Relaxed structures from a DFT study of an O vacancy near the interface of nitrided SiO2 on the polar faces of 4H-SiC

They can include metastable forms and reference structures, such as a clean host or a free molecule. Learned potentials proposed many of the starting structures, and made any amorphous part.

A periodic cell (C83H3N13O61Si122, charge +2), relaxed in r2SCAN:
282
Lattice="11.0972 0 0 -0.4268 11.089 0 -0.4669 -0.38 26.8402" pbc="T T T"
C 7.967 0.707 0.536
C 3.259 7.286 0.641
C 0.199 7.938 0.632
C 2.011 2.079 0.665
C 6.301 6.513 0.725
C 10.106 2.948 0.78
C 1.197 5.06 0.845
N 4.989 1.383 0.91
N 8.36 8.79 0.871
N 5.39 9.574 0.855
N 2.436 10.261 0.925
N 10.528 10.977 0.88
N 7.075 3.611 0.968
N 4.177 4.288 0.953
N 9.227 5.823 0.991
Si 7.089 10.017 1.23
Si 1.562 0.343 1.319
Si 9.709 1.143 1.284
Si 6.666 1.905 1.334
Si 3.738 2.593 1.331
Si 5.007 7.868 1.255
Si 1.978 8.571 1.302
Si 10.032 9.297 1.259
Si 4.126 10.768 1.339
Si 0.745 3.335 1.397
Si 8.757 4.135 1.415
Si 5.821 4.776 1.421
Si 2.926 5.512 1.398
Si -0.177 6.246 1.434
Si 8.029 7.079 1.37
C 1.568 0.384 3.226
C 9.673 1.133 3.198
C 6.697 1.856 3.233
C 3.699 2.592 3.24
C 4.975 7.772 3.177
C 1.983 8.495 3.203
C 10.117 9.235 3.186
C 7.117 10.027 3.171
C 4.13 10.736 3.236
C 0.733 3.334 3.274
C 8.817 4.088 3.288
C 5.839 4.827 3.292
C 2.869 5.565 3.275
C -0.134 6.288 3.294
C 7.959 7.054 3.257
Si 6.686 8.3 3.843
Si 3.698 9.013 3.85
Si 8.824 10.49 3.826
Si 6.264 0.142 3.865
Si 3.273 0.874 3.874
Si 0.287 1.608 3.866
Si 8.393 2.354 3.876
Si 5.411 3.089 3.885
Si 2.439 3.83 3.894
Si 10.534 4.561 3.903
Si 7.541 5.327 3.906
Si 4.567 6.063 3.889
Si 1.576 6.786 3.887
Si 9.675 7.537 3.883
Si 0.708 9.748 3.851
C 8.831 10.473 5.74
C 6.27 0.132 5.773
C 3.284 0.869 5.777
C 0.295 1.602 5.765
C 8.406 2.345 5.774
C 5.425 3.088 5.78
C 2.442 3.83 5.785
C 10.543 4.564 5.789
C 7.55 5.319 5.793
C 4.572 6.059 5.783
C 1.58 6.787 5.785
C 9.68 7.531 5.778
C 6.686 8.276 5.759
C 3.704 8.999 5.762
C 0.722 9.731 5.758
Si 1.579 0.365 6.389
Si 9.687 1.102 6.383
Si 6.703 1.852 6.408
Si 3.723 2.595 6.404
Si 0.734 3.329 6.397
Si 8.83 4.077 6.397
Si 5.847 4.817 6.413
Si 2.872 5.557 6.406
Si -0.132 6.296 6.401
Si 7.974 7.041 6.409
Si 4.99 7.775 6.41
Si 2.004 8.505 6.414
Si 10.113 9.248 6.4
Si 7.125 9.989 6.396
Si 4.137 10.722 6.405
C 1.582 0.357 8.276
C 9.688 1.096 8.267
C 6.703 1.856 8.302
C 3.731 2.599 8.289
C 0.734 3.331 8.283
C 8.825 4.084 8.275
C 5.845 4.817 8.307
C 2.876 5.557 8.291
C -0.135 6.303 8.283
C 7.979 7.039 8.307
C 4.989 7.771 8.308
C 2.003 8.505 8.319
C 10.118 9.252 8.3
C 7.125 9.987 8.296
C 4.136 10.72 8.307
Si -0.116 -0.117 8.937
Si 7.987 0.618 8.934
Si 4.998 1.356 8.943
Si 2.036 2.07 8.891
Si 10.095 2.828 8.865
Si 7.132 3.584 8.937
Si 1.167 5.087 8.895
Si 9.271 5.796 8.937
Si 6.275 6.538 8.949
Si 8.414 8.761 8.944
Si 5.422 9.485 8.95
Si 4.147 4.321 8.954
Si 3.289 7.27 8.964
Si 0.294 8.011 8.958
Si 2.432 10.224 8.962
C 10.089 2.827 10.715
C -0.106 -0.108 10.844
C 7.989 0.625 10.831
C 4.993 1.358 10.838
C 2.049 2.057 10.755
C 7.141 3.591 10.831
C 1.169 5.101 10.758
C 9.277 5.794 10.841
C 6.279 6.54 10.847
C 8.418 8.771 10.839
C 4.15 4.324 10.867
C 3.283 7.263 10.874
C 0.283 8.008 10.87
C 5.416 9.477 10.851
C 2.425 10.218 10.875
Si 0.728 3.333 11.165
Si 9.708 1.138 11.449
Si 8.865 4.059 11.45
Si 1.588 0.387 11.525
Si 6.699 1.869 11.455
Si 3.704 2.597 11.482
Si 5.869 4.819 11.501
Si 2.842 5.537 11.52
Si -0.118 6.271 11.516
Si 7.993 7.043 11.46
Si 4.986 7.748 11.516
Si 1.983 8.486 11.519
Si 10.119 9.274 11.5
Si 7.119 9.995 11.471
Si 4.139 10.72 11.483
C 0.75 3.309 12.888
C 9.733 1.157 13.342
C 6.692 1.873 13.319
C 8.013 7.047 13.325
C 3.699 2.602 13.384
C 8.915 4.032 13.359
C 5.924 4.823 13.412
C 4.978 7.714 13.435
C 1.976 8.468 13.405
C 10.122 9.299 13.407
C 7.117 9.998 13.353
C 4.144 10.7 13.37
C 1.6 0.402 13.508
C 2.834 5.493 13.461
C -0.111 6.235 13.472
Si 0.361 1.827 13.922
Si 8.412 2.347 13.945
Si 2.216 3.726 13.922
Si -0.367 4.369 13.927
Si 6.261 0.152 13.974
Si 3.34 0.88 14.034
Si 5.432 3.121 14.018
Si 7.689 5.32 13.96
Si 9.69 7.572 13.998
Si 6.709 8.256 14.001
Si 3.688 8.974 13.97
Si 8.809 10.543 13.969
Si 4.565 5.956 14.089
Si 0.725 9.732 14.114
Si 1.574 6.721 14.166
C 0.731 3.285 15.216
H 6.726 8.252 15.48
O 8.4 2.182 15.579
O 8.044 5.416 15.561
O 3.498 8.939 15.591
O 8.559 10.731 15.595
N 6.311 0.405 15.709
O 3.648 0.965 15.65
O 4.58 5.679 15.72
N 9.551 7.745 15.705
N 5.389 3.098 15.768
N 0.75 9.425 15.853
N 1.657 6.795 15.951
Si 7.934 0.747 16.225
Si 5.067 1.459 16.322
H 0.71 3.262 16.303
Si 2.152 8.448 16.365
Si 9.058 6.287 16.486
Si -0.606 8.768 16.746
Si 5.041 4.493 16.762
O 10.431 5.439 16.818
Si 0.662 6.271 17.341
O 6.171 5.157 17.722
O 7.931 0.869 17.798
O 3.935 3.934 17.845
O 8.27 6.756 17.781
O 0.059 7.717 17.802
O 9.729 9.689 17.834
O 4.917 1.513 17.931
O 2.595 8.474 17.893
Si 6.924 6.325 18.552
O 6.012 7.653 18.712
O 0.369 0.595 18.777
Si 4.024 2.599 18.78
O 1.21 5.71 18.79
O 2.544 2.011 19.02
Si 10.05 10.468 19.215
Si 7.67 0.394 19.317
Si 2.535 8.88 19.448
O 6.108 10.319 19.361
O 2.171 10.453 19.499
Si 1.758 0.747 19.605
O 9.077 -0.177 19.826
Si 5.612 8.815 19.772
O 7.496 5.767 19.947
O 4.027 8.763 20.03
O 7.442 1.746 20.167
O 4.695 2.84 20.216
O 1.53 7.857 20.231
O 10.22 6.189 20.281
Si 0.768 6.393 20.282
O -0.342 9.785 20.543
Si 8.833 5.505 20.821
O 8.978 3.883 20.943
O 1.353 0.895 21.181
O 6.3 8.4 21.169
Si 7.961 2.696 21.387
Si 5.176 2.6 21.737
Si 0.209 10.659 21.822
O 6.59 3.364 21.955
O 5.459 1.044 22.118
O 7.587 10.413 22.192
O 8.53 6.151 22.257
O 8.696 1.81 22.53
Si 6.603 9.186 22.532
O 4.022 3.066 22.743
Si 1.243 5.911 22.725
O 10.529 -0.04 22.799
O 1.298 9.914 22.766
Si 8.987 0.296 23.025
O 1.865 4.451 23.083
O 5.274 9.786 23.223
O 2.299 6.982 23.37
Si 5.276 0.225 23.501
Si 7.691 6.612 23.529
O 7.305 8.168 23.534
O 6.352 5.71 23.67
O -0.094 6.108 23.657
O 3.722 0.252 23.87
Si 3.09 3.734 23.857
Si 2.037 10.382 24.133
O 8.638 0.013 24.601
O 4.052 4.76 24.669
O 4.539 7.349 24.682
Si 2.939 7.549 24.731
O 6.133 0.842 24.754
Si 5.211 5.875 24.786
O 8.629 6.505 24.828
O 2.45 2.691 24.925
O 2.53 9.079 24.935
Si 10.141 6.038 25.023
O 1.506 0.167 25.091
O -0.149 2.103 25.18
O 8.21 2.39 25.349
O 10.006 4.464 25.435
Si 7.582 0.868 25.493
Si 1.366 1.693 25.607
Si 9.687 2.916 25.791
O 2.49 6.713 26.087
O -0.278 7.147 26.072
O 6.028 5.823 26.186
H 0.776 4.681 26.595

A periodic cell (C83H3N13O61Si122, charge +1, net moment 1 μB), relaxed in r2SCAN:
282
Lattice="11.0972 0 0 -0.4268 11.089 0 -0.4669 -0.38 26.8402" pbc="T T T"
C 7.971 0.703 0.553
C 2.019 2.091 0.686
C 0.191 7.966 0.717
C 10.11 2.943 0.811
C 6.321 6.529 0.758
C 3.298 7.335 0.771
N 4.994 1.391 0.923
C 1.201 5.084 0.867
N 8.367 8.799 0.897
N 5.398 9.575 0.882
N 2.437 10.264 0.944
N 10.533 10.985 0.9
N 7.084 3.621 0.979
N 4.184 4.305 0.969
N 9.241 5.841 1.02
Si 1.567 0.347 1.348
Si 9.716 1.143 1.319
Si 5.029 7.873 1.334
Si 10.035 9.306 1.313
Si 7.095 10.017 1.268
Si 6.67 1.914 1.355
Si 3.748 2.608 1.358
Si 0.752 3.353 1.42
Si 8.764 4.148 1.442
Si 5.832 4.791 1.441
Si 2.935 5.536 1.433
Si 8.036 7.09 1.406
Si 1.982 8.573 1.368
Si 4.129 10.771 1.367
Si -0.167 6.266 1.486
C 1.57 0.396 3.244
C 9.673 1.142 3.221
C 6.701 1.866 3.246
C 4.994 7.788 3.233
C 10.115 9.254 3.223
C 7.121 10.038 3.197
C 3.703 2.604 3.256
C 0.737 3.347 3.29
C 8.823 4.099 3.307
C 5.847 4.839 3.308
C 2.875 5.578 3.301
C -0.128 6.299 3.332
C 7.969 7.068 3.284
C 1.98 8.516 3.254
C 4.133 10.745 3.255
Si 6.268 0.15 3.883
Si 3.278 0.882 3.89
Si 0.292 1.618 3.884
Si 8.398 2.362 3.893
Si 5.418 3.099 3.899
Si 2.445 3.841 3.913
Si 10.54 4.571 3.927
Si 7.548 5.339 3.926
Si 4.577 6.073 3.915
Si 1.583 6.799 3.918
Si 9.68 7.55 3.911
Si 6.697 8.309 3.878
Si 3.703 9.02 3.878
Si 0.711 9.757 3.882
Si 8.828 10.498 3.856
C 6.27 0.144 5.786
C 3.284 0.88 5.788
C 0.295 1.615 5.779
C 8.406 2.357 5.788
C 5.426 3.099 5.79
C 2.442 3.841 5.799
C 10.544 4.574 5.807
C 7.553 5.332 5.808
C 4.575 6.069 5.802
C 1.583 6.798 5.807
C 9.682 7.544 5.799
C 6.693 8.29 5.783
C 3.706 9.012 5.784
C 0.72 9.747 5.78
C 8.83 10.488 5.763
Si 1.576 0.379 6.398
Si 9.685 1.117 6.394
Si 6.702 1.865 6.415
Si 3.722 2.606 6.408
Si 0.731 3.34 6.407
Si 8.829 4.089 6.406
Si 5.848 4.829 6.421
Si 2.871 5.569 6.416
Si -0.133 6.31 6.411
Si 7.975 7.056 6.421
Si 4.991 7.791 6.42
Si 2.002 8.522 6.423
Si 10.111 9.266 6.412
Si 7.124 10.006 6.41
Si 4.136 10.737 6.413
C 1.582 0.369 8.283
C 9.688 1.107 8.278
C 6.705 1.865 8.309
C 3.73 2.604 8.291
C 0.734 3.338 8.293
C 8.826 4.09 8.282
C 5.847 4.824 8.312
C 2.876 5.565 8.297
C -0.136 6.311 8.291
C 7.979 7.048 8.316
C 4.991 7.781 8.315
C 2.003 8.516 8.324
C 10.116 9.264 8.31
C 7.125 9.999 8.308
C 4.138 10.731 8.314
Si -0.118 -0.103 8.934
Si 7.986 0.632 8.935
Si 4.997 1.369 8.938
Si 2.033 2.08 8.887
Si 10.092 2.84 8.867
Si 7.13 3.594 8.933
Si 4.143 4.327 8.94
Si 1.162 5.096 8.886
Si 9.264 5.806 8.928
Si 6.27 6.549 8.942
Si 0.29 8.025 8.947
Si 8.411 8.775 8.94
Si 5.419 9.499 8.946
Si 3.287 7.283 8.952
Si 2.429 10.24 8.951
C 10.087 2.834 10.722
C -0.108 -0.1 10.849
C 7.991 0.633 10.837
C 4.995 1.365 10.838
C 2.046 2.064 10.754
C 7.139 3.595 10.833
C 1.165 5.102 10.751
C 9.269 5.799 10.834
C 6.276 6.544 10.842
C 8.416 8.778 10.84
C 4.147 4.323 10.85
C 3.281 7.271 10.865
C 0.281 8.018 10.862
C 5.417 9.485 10.853
C 2.426 10.231 10.87
Si 0.734 3.33 11.151
Si 9.711 1.142 11.441
Si 6.703 1.871 11.443
Si 8.866 4.061 11.436
Si 7.991 7.047 11.434
Si 1.591 0.391 11.505
Si 3.707 2.596 11.46
Si 5.861 4.818 11.468
Si 2.85 5.536 11.473
Si -0.123 6.272 11.47
Si 4.989 7.751 11.49
Si 1.987 8.5 11.478
Si 10.119 9.277 11.476
Si 7.123 9.999 11.458
Si 4.144 10.726 11.464
C 0.74 3.318 12.878
C 9.732 1.165 13.347
C 6.69 1.879 13.317
C 8.001 7.051 13.309
C 3.693 2.603 13.376
C 8.903 4.047 13.368
C 5.896 4.823 13.382
C 2.834 5.495 13.413
C -0.126 6.244 13.427
C 4.974 7.718 13.42
C 1.973 8.489 13.375
C 10.114 9.299 13.403
C 7.119 10.005 13.352
C 4.144 10.709 13.363
C 1.595 0.404 13.523
Si 0.365 1.832 13.908
Si 8.411 2.352 13.935
Si 2.223 3.729 13.885
Si -0.369 4.373 13.894
Si 7.642 5.319 13.903
Si 9.683 7.567 13.948
Si 3.697 8.981 13.927
Si 6.266 0.156 13.953
Si 3.342 0.882 14.02
Si 5.427 3.121 13.988
Si 1.575 6.729 14.006
Si 6.703 8.261 13.976
Si 8.812 10.548 13.957
Si 4.556 5.958 14.051
Si 0.713 9.73 14.082
C 0.759 3.304 15.199
O 7.858 5.445 15.534
H 6.724 8.25 15.46
O 3.657 0.962 15.646
O 8.406 2.177 15.578
O 3.499 8.924 15.562
O 8.584 10.714 15.605
N 6.322 0.398 15.702
O 4.549 5.674 15.699
N 9.53 7.72 15.693
N 5.394 3.1 15.753
N 1.626 6.775 15.797
N 0.725 9.364 15.864
Si 7.945 0.738 16.203
Si 5.081 1.46 16.297
H 0.748 3.256 16.29
Si 2.149 8.406 16.269
Si 8.944 6.259 16.389
O 10.319 5.342 16.541
Si 5.019 4.488 16.731
Si -0.633 8.717 16.721
Si 0.624 6.054 16.953
O 6.119 5.167 17.735
O 7.964 0.84 17.784
O 3.913 3.916 17.82
O 8.3 6.666 17.782
O -0.024 7.467 17.795
O 2.527 8.358 17.814
O 4.939 1.51 17.914
O 9.813 9.552 17.925
O 1.116 5.544 18.435
Si 6.91 6.318 18.537
O 6.055 7.69 18.665
O 0.327 0.584 18.812
Si 4.027 2.582 18.752
O 2.557 1.953 18.993
Si 7.66 0.386 19.293
Si 0.399 6.734 19.337
Si 2.519 8.824 19.346
O 6.051 10.351 19.339
Si 10.042 10.438 19.261
O 2.117 10.379 19.401
Si 1.756 0.706 19.583
Si 5.595 8.829 19.726
O 9.033 -0.273 19.807
O 3.996 8.704 19.942
O 7.475 5.802 19.954
O 1.447 7.747 20.03
O 7.502 1.755 20.13
O 4.694 2.833 20.189
O 10.209 6.228 20.15
O -0.34 9.753 20.579
Si 8.83 5.531 20.796
O 9.008 3.916 20.896
O 6.262 8.438 21.132
O 1.411 0.831 21.171
Si 7.995 2.718 21.352
Si 5.211 2.628 21.704
O 6.621 3.412 21.878
Si 0.226 10.638 21.855
O 5.545 1.087 22.099
O 8.578 6.192 22.232
O 7.575 10.45 22.164
O 8.712 1.836 22.507
Si 6.586 9.223 22.495
O 4.069 3.086 22.724
O 10.524 -0.013 22.778
O 1.302 9.903 22.813
Si 8.977 0.317 23.019
O 1.934 4.474 23.118
O 5.254 9.821 23.181
Si 5.29 0.269 23.476
Si 7.691 6.637 23.499
O 7.307 8.191 23.459
O 6.368 5.714 23.637
O 3.715 0.363 23.741
O 2.191 7.034 23.663
O -0.243 6.077 23.775
Si 3.164 3.711 23.882
Si 1.316 5.702 23.996
Si 2.086 10.46 24.13
O 8.623 -0.001 24.58
O 4.619 7.377 24.625
O 4.116 4.754 24.684
O 6.132 0.829 24.758
Si 5.257 5.891 24.795
O 2.525 2.667 24.944
O 8.527 6.564 24.86
Si 3.06 7.691 24.855
O 2.747 9.249 24.947
O 1.525 0.212 25.078
O -0.109 2.187 25.195
Si 9.996 6.048 25.174
O 8.22 2.346 25.356
Si 7.58 0.838 25.52
O 9.846 4.467 25.512
Si 1.391 1.727 25.642
Si 9.673 2.9 25.839
O -0.348 7.15 26.147
O 6.043 5.86 26.199
O 2.601 6.886 26.186
H 0.787 4.731 26.611

A periodic cell (C83H3N13O61Si122, charge +1, net moment 1 μB), relaxed in r2SCAN:
282
Lattice="11.0972 0 0 -0.4268 11.089 0 -0.4669 -0.38 26.8402" pbc="T T T"
C 7.986 0.706 0.559
C 2.024 2.08 0.706
C 0.194 7.968 0.721
C 10.122 2.947 0.813
C 6.335 6.536 0.764
N 5.006 1.391 0.926
C 1.21 5.078 0.87
C 3.341 7.321 0.933
N 8.38 8.799 0.902
N 5.414 9.578 0.889
N 2.455 10.265 0.937
N 10.544 10.983 0.909
N 7.097 3.621 0.977
N 4.196 4.3 0.968
N 9.253 5.838 1.015
Si 9.729 1.143 1.324
Si 5.048 7.876 1.339
Si 2.006 8.56 1.316
Si 10.046 9.306 1.328
Si 7.108 10.017 1.275
Si 1.58 0.337 1.362
Si 6.681 1.915 1.359
Si 3.759 2.605 1.363
Si 0.761 3.349 1.431
Si 8.775 4.148 1.446
Si 5.843 4.791 1.439
Si 2.95 5.54 1.411
Si 8.05 7.089 1.411
Si 4.143 10.77 1.369
Si -0.156 6.265 1.49
C 9.685 1.143 3.225
C 6.712 1.866 3.249
C 5.021 7.792 3.25
C 1.991 8.513 3.236
C 10.124 9.254 3.232
C 7.136 10.04 3.203
C 1.581 0.391 3.252
C 3.714 2.601 3.26
C 0.747 3.344 3.297
C 8.833 4.098 3.31
C 5.858 4.84 3.306
C 2.885 5.569 3.298
C -0.117 6.296 3.334
C 7.984 7.066 3.288
C 4.144 10.743 3.256
Si 6.279 0.148 3.886
Si 3.29 0.879 3.894
Si 0.303 1.614 3.889
Si 8.408 2.362 3.896
Si 5.428 3.099 3.9
Si 2.456 3.839 3.915
Si 10.55 4.569 3.931
Si 7.558 5.339 3.928
Si 4.587 6.073 3.913
Si 1.598 6.797 3.91
Si 9.693 7.548 3.916
Si 6.716 8.31 3.887
Si 3.713 9.016 3.874
Si 0.725 9.751 3.88
Si 8.84 10.499 3.862
C 6.279 0.142 5.789
C 3.293 0.878 5.79
C 0.303 1.612 5.782
C 8.414 2.356 5.79
C 5.434 3.098 5.792
C 2.45 3.838 5.801
C 10.552 4.572 5.81
C 7.56 5.33 5.81
C 4.583 6.067 5.802
C 1.592 6.796 5.803
C 9.692 7.542 5.802
C 6.705 8.29 5.79
C 3.713 9.01 5.782
C 0.73 9.743 5.78
C 8.839 10.487 5.767
Si 1.584 0.375 6.399
Si 9.693 1.115 6.398
Si 6.709 1.864 6.417
Si 3.73 2.603 6.41
Si 0.739 3.338 6.409
Si 8.836 4.088 6.408
Si 5.855 4.828 6.421
Si 2.879 5.567 6.414
Si -0.123 6.308 6.411
Si 7.984 7.054 6.425
Si 4.999 7.789 6.419
Si 2.011 8.518 6.422
Si 10.121 9.264 6.413
Si 7.133 10.006 6.414
Si 4.143 10.734 6.414
C 1.587 0.366 8.284
C 9.694 1.106 8.281
C 6.709 1.863 8.311
C 3.736 2.602 8.292
C 0.739 3.336 8.294
C 8.831 4.089 8.284
C 5.851 4.822 8.313
C 2.88 5.563 8.297
C -0.13 6.309 8.291
C 7.985 7.046 8.319
C 4.996 7.78 8.314
C 2.008 8.513 8.325
C 10.122 9.262 8.311
C 7.13 9.997 8.311
C 4.143 10.728 8.315
Si -0.113 -0.105 8.935
Si 7.99 0.631 8.936
Si 5.001 1.366 8.938
Si 2.038 2.078 8.888
Si 10.096 2.838 8.868
Si 7.134 3.592 8.934
Si 4.147 4.325 8.94
Si 1.167 5.093 8.886
Si 9.269 5.804 8.929
Si 6.275 6.547 8.941
Si 0.295 8.023 8.947
Si 8.415 8.773 8.941
Si 5.424 9.496 8.947
Si 3.291 7.281 8.952
Si 2.433 10.237 8.951
C 10.088 2.832 10.723
C -0.106 -0.102 10.85
C 7.993 0.631 10.839
C 4.997 1.362 10.839
C 2.047 2.062 10.755
C 7.141 3.594 10.833
C 4.148 4.321 10.849
C 1.167 5.1 10.751
C 9.271 5.797 10.834
C 6.276 6.542 10.842
C 8.418 8.776 10.84
C 3.282 7.269 10.865
C 0.282 8.015 10.862
C 5.418 9.482 10.853
C 2.428 10.229 10.87
Si 0.735 3.328 11.151
Si 9.712 1.14 11.442
Si 6.704 1.869 11.443
Si 8.867 4.06 11.436
Si 7.991 7.044 11.433
Si 1.592 0.388 11.505
Si 3.708 2.594 11.459
Si 5.862 4.816 11.466
Si 2.851 5.533 11.472
Si -0.122 6.27 11.469
Si 4.99 7.749 11.49
Si 1.988 8.498 11.478
Si 10.12 9.275 11.476
Si 7.124 9.997 11.458
Si 4.145 10.723 11.464
C 0.739 3.316 12.879
C 9.731 1.163 13.349
C 6.689 1.877 13.316
C 7.998 7.048 13.306
C 3.691 2.601 13.375
C 8.901 4.046 13.369
C 5.893 4.821 13.38
C 2.832 5.493 13.411
C -0.129 6.242 13.425
C 4.972 7.716 13.421
C 1.971 8.486 13.375
C 10.112 9.297 13.403
C 7.118 10.003 13.352
C 4.141 10.705 13.362
C 1.593 0.401 13.523
Si 6.263 0.152 13.95
Si 0.364 1.831 13.909
Si 8.409 2.35 13.935
Si 2.222 3.727 13.884
Si -0.371 4.372 13.893
Si 7.637 5.317 13.9
Si 9.679 7.563 13.944
Si 3.694 8.978 13.928
Si 3.339 0.879 14.017
Si 5.425 3.118 13.986
Si 4.553 5.955 14.049
Si 1.571 6.726 14.002
Si 6.701 8.259 13.975
Si 8.81 10.546 13.958
Si 0.709 9.727 14.082
C 0.758 3.305 15.199
O 7.839 5.445 15.533
H 6.723 8.249 15.458
O 3.652 0.958 15.643
O 8.402 2.177 15.578
O 3.489 8.918 15.564
O 8.58 10.715 15.608
N 6.317 0.394 15.698
O 4.541 5.67 15.697
N 9.516 7.718 15.687
N 5.39 3.097 15.751
N 1.614 6.768 15.793
N 0.716 9.359 15.866
Si 7.937 0.739 16.201
Si 5.077 1.456 16.291
H 0.748 3.257 16.291
Si 2.139 8.397 16.269
Si 8.924 6.262 16.386
O 10.296 5.34 16.537
Si 5.01 4.483 16.727
Si 10.448 8.715 16.716
Si 0.606 6.047 16.944
O 6.105 5.167 17.733
O 7.94 0.848 17.782
O 3.905 3.912 17.817
O 8.273 6.678 17.776
O -0.047 7.46 17.786
O 2.518 8.336 17.814
O 4.931 1.504 17.908
O 9.784 9.539 17.921
O 1.093 5.538 18.428
Si 6.883 6.329 18.531
Si 3.996 2.565 18.731
O 6.013 7.691 18.668
O 0.276 0.588 18.781
O 2.515 1.941 18.912
Si 10 10.442 19.247
Si 7.616 0.382 19.284
Si 0.368 6.728 19.325
Si 2.482 8.82 19.341
O 6.009 10.347 19.326
O 2.069 10.375 19.364
Si 1.716 0.708 19.531
Si 5.554 8.83 19.73
O 8.988 -0.279 19.796
O 7.443 5.825 19.954
O 1.399 7.754 20.017
O 3.955 8.714 19.954
O 7.43 1.736 20.138
O 10.184 6.203 20.139
O 4.615 2.776 20.196
O -0.375 9.78 20.571
Si 8.795 5.52 20.783
O 8.928 3.901 20.878
O 1.39 0.864 21.12
O 6.229 8.449 21.136
Si 7.909 2.713 21.351
Si 5.116 2.598 21.718
Si 0.196 10.69 21.826
O 6.526 3.391 21.878
O 5.445 1.065 22.149
O 8.572 6.165 22.23
O 7.558 10.452 22.169
O 8.631 1.852 22.516
Si 6.581 9.218 22.502
O 10.499 0.061 22.745
O 3.943 3.082 22.697
O 1.265 9.959 22.787
Si 8.948 0.34 23.016
O 2.274 7.136 22.977
O 5.26 9.796 23.226
O 1.875 4.487 23.35
O 7.32 8.18 23.448
Si 5.271 0.238 23.534
Si 7.681 6.62 23.493
O 6.341 5.728 23.636
Si 1.408 5.967 23.755
O -0.177 6.137 23.808
O 3.712 0.263 23.882
Si 3.152 3.675 23.957
Si 2.021 10.403 24.158
Si 2.923 7.579 24.443
O 8.624 0.01 24.58
O 4.483 7.285 24.618
O 4.2 4.629 24.735
O 6.141 0.837 24.775
Si 5.24 5.855 24.812
O 8.534 6.515 24.838
O 2.549 9.064 24.882
O 2.537 2.596 24.985
O 1.485 0.154 25.127
O -0.105 2.159 25.205
Si 10.014 6.06 25.175
O 2.055 6.409 25.218
O 8.235 2.361 25.361
Si 7.593 0.851 25.532
O 9.926 4.467 25.488
Si 1.381 1.68 25.675
Si 9.694 2.906 25.842
O 6.054 5.928 26.193
O -0.407 7.178 26.161
H 0.774 4.709 26.621
